Relaxed surfaces of Y5S4Ga (Cmcm)

Miller indices refer to the conventional cell with roughly a = 4.0 Å, b = 55.0 Å, c = 3.9 Å. A slab's termination, or an adsorbate's site, needn't be the most stable one. Unless it was free, the lattice is the bulk crystal's, which may come from another functional.

A (010) slab with S8Y8 beyond the crystal's formula (2 Ga, 16 S and 18 Y atoms), relaxed in r2SCAN+rVV10:
36
Lattice="3.9203 0 0 0 3.9646 0 0 0 62.3362" pbc="T T F"
S 2.94 1.982 7.606
Y 0.98 0 7.958
Y 2.94 1.982 10.473
S 0.98 0 10.569
Y 0.98 0 13.251
S 2.94 1.982 13.278
S 0.98 0 15.996
Y 2.94 1.982 16.06
Y 0.98 0 18.747
S 2.94 1.982 18.78
S 0.98 0 21.512
Y 2.94 1.982 21.497
Y 0.98 0 24.267
S 2.94 1.982 24.282
S 0.98 0 26.942
Y 2.94 1.982 27.104
Y 0.98 0 29.631
Ga 2.94 1.982 30.324
Ga 0.98 1.982 32.012
Y 2.94 0 32.705
Y 0.98 1.982 35.232
S 2.94 0 35.394
Y 2.94 0 38.07
S 0.98 1.982 38.055
S 2.94 0 40.824
Y 0.98 1.982 40.839
Y 2.94 0 43.589
S 0.98 1.982 43.556
S 2.94 0 46.34
Y 0.98 1.982 46.276
Y 2.94 0 49.085
S 0.98 1.982 49.058
S 2.94 0 51.767
Y 0.98 1.982 51.863
Y 2.94 0 54.378
S 0.98 1.982 54.73

A (010) slab with S6Y6 beyond the crystal's formula (2 Ga, 14 S and 16 Y atoms), relaxed in r2SCAN+rVV10:
32
Lattice="3.9203 0 0 0 3.9646 0 0 0 56.6732" pbc="T T F"
S 0.98 0 7.49
Y 2.94 1.982 7.851
Y 0.98 0 10.345
S 2.94 1.982 10.477
S 0.98 0 13.16
Y 2.94 1.982 13.173
Y 0.98 0 15.947
S 2.94 1.982 15.903
Y 2.94 1.982 18.636
S 0.98 0 18.686
Y 0.98 0 21.42
S 2.94 1.982 21.447
S 0.98 0 24.099
Y 2.94 1.982 24.296
Y 0.98 0 26.797
Ga 2.94 1.982 27.491
Ga 0.98 1.982 29.183
Y 2.94 0 29.876
Y 0.98 1.982 32.377
S 2.94 0 32.575
S 0.98 1.982 35.226
Y 2.94 0 35.253
S 2.94 0 37.987
Y 0.98 1.982 38.037
Y 2.94 0 40.726
S 0.98 1.982 40.77
S 2.94 0 43.513
Y 0.98 1.982 43.501
S 0.98 1.982 46.196
Y 2.94 0 46.328
Y 0.98 1.982 48.822
S 2.94 0 49.183

A (010) slab with S4Y4 beyond the crystal's formula (2 Ga, 12 S and 14 Y atoms), relaxed in r2SCAN+rVV10:
28
Lattice="3.9203 0 0 0 3.9646 0 0 0 51.1035" pbc="T T F"
S 2.94 0 7.463
Y 0.98 1.982 7.813
Y 2.94 0 10.316
S 0.98 1.982 10.44
S 2.94 0 13.124
Y 0.98 1.982 13.142
Y 2.94 0 15.898
S 0.98 1.982 15.877
Y 0.98 1.982 18.615
S 2.94 0 18.684
S 0.98 1.982 21.31
Y 2.94 0 21.515
Y 0.98 1.982 24.014
Ga 2.94 0 24.702
Ga 0.98 0 26.402
Y 2.94 1.982 27.089
Y 0.98 0 29.588
S 2.94 1.982 29.794
S 0.98 0 32.419
Y 2.94 1.982 32.488
Y 0.98 0 35.205
S 2.94 1.982 35.227
S 0.98 0 37.98
Y 2.94 1.982 37.961
S 2.94 1.982 40.664
Y 0.98 0 40.787
Y 2.94 1.982 43.291
S 0.98 0 43.641

A (010) slab (2 Ga, 8 S and 10 Y atoms), relaxed in r2SCAN+rVV10:
20
Lattice="3.9203 0 0 0 3.9646 0 0 0 40.1311" pbc="T T F"
S 2.94 1.982 7.448
Y 0.98 0 7.804
Y 2.94 1.982 10.295
S 0.98 0 10.437
Y 0.98 0 13.138
S 2.94 1.982 13.158
S 0.98 0 15.819
Y 2.94 1.982 16.039
Y 0.98 0 18.526
Ga 2.94 1.982 19.214
Ga 0.98 1.982 20.918
Y 2.94 0 21.605
Y 0.98 1.982 24.092
S 2.94 0 24.312
Y 2.94 0 26.993
S 0.98 1.982 26.973
S 2.94 0 29.694
Y 0.98 1.982 29.836
Y 2.94 0 32.327
S 0.98 1.982 32.683

A (010) slab with S2Y2 beyond the crystal's formula (2 Ga, 10 S and 12 Y atoms), relaxed in r2SCAN+rVV10:
24
Lattice="3.9203 0 0 0 3.9646 0 0 0 45.6182" pbc="T T F"
S 0.98 0 7.486
Y 2.94 1.982 7.84
Y 0.98 0 10.35
S 2.94 1.982 10.453
S 0.98 0 13.148
Y 2.94 1.982 13.137
Y 0.98 0 15.918
S 2.94 1.982 15.915
S 0.98 0 18.587
Y 2.94 1.982 18.735
Y 0.98 0 21.27
Ga 2.94 1.982 21.968
Ga 0.98 1.982 23.65
Y 2.94 0 24.348
Y 0.98 1.982 26.884
S 2.94 0 27.032
Y 2.94 0 29.7
S 0.98 1.982 29.703
S 2.94 0 32.47
Y 0.98 1.982 32.481
S 0.98 1.982 35.165
Y 2.94 0 35.268
Y 0.98 1.982 37.779
S 2.94 0 38.132

A (010) slab with GaY beyond the crystal's formula (4 Ga, 12 S and 16 Y atoms), relaxed in r2SCAN+rVV10:
32
Lattice="3.9203 0 0 0 3.9646 0 0 0 56.7054" pbc="T T F"
S 2.94 1.982 7.535
Y 0.98 0 7.78
S 0.98 0 10.356
Y 2.94 1.982 10.457
Y 0.98 0 13.026
Ga 2.94 1.982 13.729
Ga 0.98 1.982 15.415
Y 2.94 0 16.106
Y 0.98 1.982 18.612
S 2.94 0 18.805
S 0.98 1.982 21.447
Y 2.94 0 21.49
S 2.94 0 24.231
Y 0.98 1.982 24.237
Y 2.94 0 26.977
S 0.98 1.982 26.981
S 2.94 0 29.725
Y 0.98 1.982 29.728
Y 2.94 0 32.468
S 0.98 1.982 32.474
Y 0.98 1.982 35.216
S 2.94 0 35.259
S 0.98 1.982 37.9
Y 2.94 0 38.093
Y 0.98 1.982 40.599
Ga 2.94 0 41.29
Ga 0.98 0 42.976
Y 2.94 1.982 43.68
Y 0.98 0 46.249
S 2.94 1.982 46.349
Y 2.94 1.982 48.925
S 0.98 0 49.17

A (010) slab with GaS2Y3 beyond the crystal's formula (4 Ga, 14 S and 18 Y atoms), relaxed in r2SCAN+rVV10:
36
Lattice="3.9203 0 0 0 3.9646 0 0 0 62.2038" pbc="T T F"
S 0.98 1.982 7.519
Y 2.94 0 7.882
Y 0.98 1.982 10.383
S 2.94 0 10.513
S 0.98 1.982 13.101
Y 2.94 0 13.254
Y 0.98 1.982 15.795
Ga 2.94 0 16.48
Ga 0.98 0 18.169
Y 2.94 1.982 18.858
Y 0.98 0 21.363
S 2.94 1.982 21.556
S 0.98 0 24.197
Y 2.94 1.982 24.238
Y 0.98 0 26.988
S 2.94 1.982 26.981
S 0.98 0 29.73
Y 2.94 1.982 29.727
Y 0.98 0 32.476
S 2.94 1.982 32.474
S 0.98 0 35.223
Y 2.94 1.982 35.216
Y 0.98 0 37.966
S 2.94 1.982 38.007
S 0.98 0 40.648
Y 2.94 1.982 40.841
Y 0.98 0 43.345
Ga 2.94 1.982 44.035
Ga 0.98 1.982 45.724
Y 2.94 0 46.408
Y 0.98 1.982 48.95
S 2.94 0 49.103
S 0.98 1.982 51.69
Y 2.94 0 51.821
Y 0.98 1.982 54.322
S 2.94 0 54.685
